Relaxed crystal structures

ThZr2F12 (C2/m), relaxed in PBE0:
{"group": "C2/m", "cell": {"a": 12.588, "b": 10.539, "c": 7.877, "beta": 127.95}, "sites": [["Th", "4g", 0, 0.2216, 0], ["Zr", "4i", 0.1892, 0, 0.5704], ["Zr", "4i", 0.3513, 0, 0.2266], ["F", "2a", 0, 0, 0], ["F", "2c", 0, 0, 0.5], ["F", "4h", 0, 0.3892, 0.5], ["F", "4i", 0.2227, 0, 0.8594], ["F", "4i", 0.2886, 0, 0.4293], ["F", "8j", 0.0679, 0.3725, 0.8658], ["F", "8j", 0.0814, 0.1388, 0.3369], ["F", "8j", 0.1825, 0.3525, 0.2785], ["F", "8j", 0.2111, 0.1428, 0.1121]]}

PbZrF6 (Cmme), relaxed in PBE0:
{"group": "Cmme", "cell": {"a": 7.57, "b": 11.159, "c": 5.417}, "sites": [["Zr", "4a", 0.25, 0, 0], ["Pb", "4g", 0, 0.25, 0.4766], ["F", "8m", 0, 0.0728, 0.1541], ["F", "16o", 0.3125, 0.1264, 0.2555]]}

Pb3ZrF10 (Cmcm), relaxed in PBE0:
{"group": "Cmcm", "cell": {"a": 10.583, "b": 12.835, "c": 6.056}, "sites": [["Zr", "4c", 0, 0.3165, 0.25], ["Pb", "4c", 0, 0.8889, 0.25], ["Pb", "8g", 0.2854, 0.1051, 0.25], ["F", "8e", 0.1366, 0, 0], ["F", "16h", 0.1201, 0.2248, 0.0418], ["F", "8f", 0, 0.3951, 0.5452], ["F", "8g", 0.1638, 0.4102, 0.25]]}

Tl3ZrF7 (Fmm2), relaxed in PBE0:
{"group": "Fmm2", "cell": {"a": 8.873, "b": 8.369, "c": 11.813}, "sites": [["Zr", "4a", 0, 0, 0], ["Tl", "4a", 0, 0, 0.4237], ["Tl", "8b", 0.25, 0.25, 0.2008], ["F", "8d", 0.2262, 0, 0.0222], ["F", "4a", 0, 0, 0.1804], ["F", "8c", 0, 0.2392, 0.0606], ["F", "8c", 0, 0.1474, 0.8615]]}

Rb3ZrF7 (Fmm2), no spin, relaxed in PBE0:
{"group": "Fmm2", "cell": {"a": 9.066, "b": 8.6, "c": 11.289}, "sites": [["Zr", "4a", 0, 0, 0], ["Rb", "4a", 0, 0, 0.4333], ["Rb", "8b", 0.25, 0.25, 0.2054], ["F", "8d", 0.222, 0, 0.0179], ["F", "4a", 0, 0, 0.1907], ["F", "8c", 0, 0.2292, 0.0607], ["F", "8c", 0, 0.144, 0.8525]]}

Yb3ZrF10 (Cmcm), relaxed in PBE0:
{"group": "Cmcm", "cell": {"a": 10.115, "b": 12.498, "c": 5.83}, "sites": [["Zr", "4c", 0, 0.3134, 0.25], ["Yb", "4c", 0, 0.8929, 0.25], ["Yb", "8g", 0.2821, 0.1038, 0.25], ["F", "8e", 0.136, 0, 0], ["F", "16h", 0.1243, 0.2186, 0.032], ["F", "8f", 0, 0.3947, 0.5514], ["F", "8g", 0.1697, 0.4089, 0.25]]}

Hg3ZrF10 (Cmcm), relaxed in PBE0:
{"group": "Cmcm", "cell": {"a": 9.705, "b": 12.554, "c": 5.955}, "sites": [["Zr", "4c", 0, 0.3061, 0.25], ["Hg", "4c", 0, 0.892, 0.25], ["Hg", "8g", 0.2839, 0.0974, 0.25], ["F", "8e", 0.1372, 0, 0], ["F", "16h", 0.1273, 0.2104, 0.0393], ["F", "8f", 0, 0.3875, 0.5545], ["F", "8g", 0.1681, 0.4059, 0.25]]}

Pb3ZrF10 (Pnma), relaxed in PBE0:
{"group": "Pnma", "cell": {"a": 5.998, "b": 10.644, "c": 12.974}, "sites": [["Pb", "4c", 0.2293, 0.25, 0.1395], ["Pb", "8d", 0.2439, 0.5416, 0.3509], ["Zr", "4c", 0.249, 0.25, 0.5633], ["F", "4c", 0.0108, 0.25, 0.6786], ["F", "4c", 0.095, 0.25, 0.9052], ["F", "8d", 0.0004, 0.1316, 0.4994], ["F", "8d", 0.0093, 0.6149, 0.7379], ["F", "8d", 0.0955, 0.6299, 0.9524], ["F", "8d", 0.1867, 0.5891, 0.1528]]}
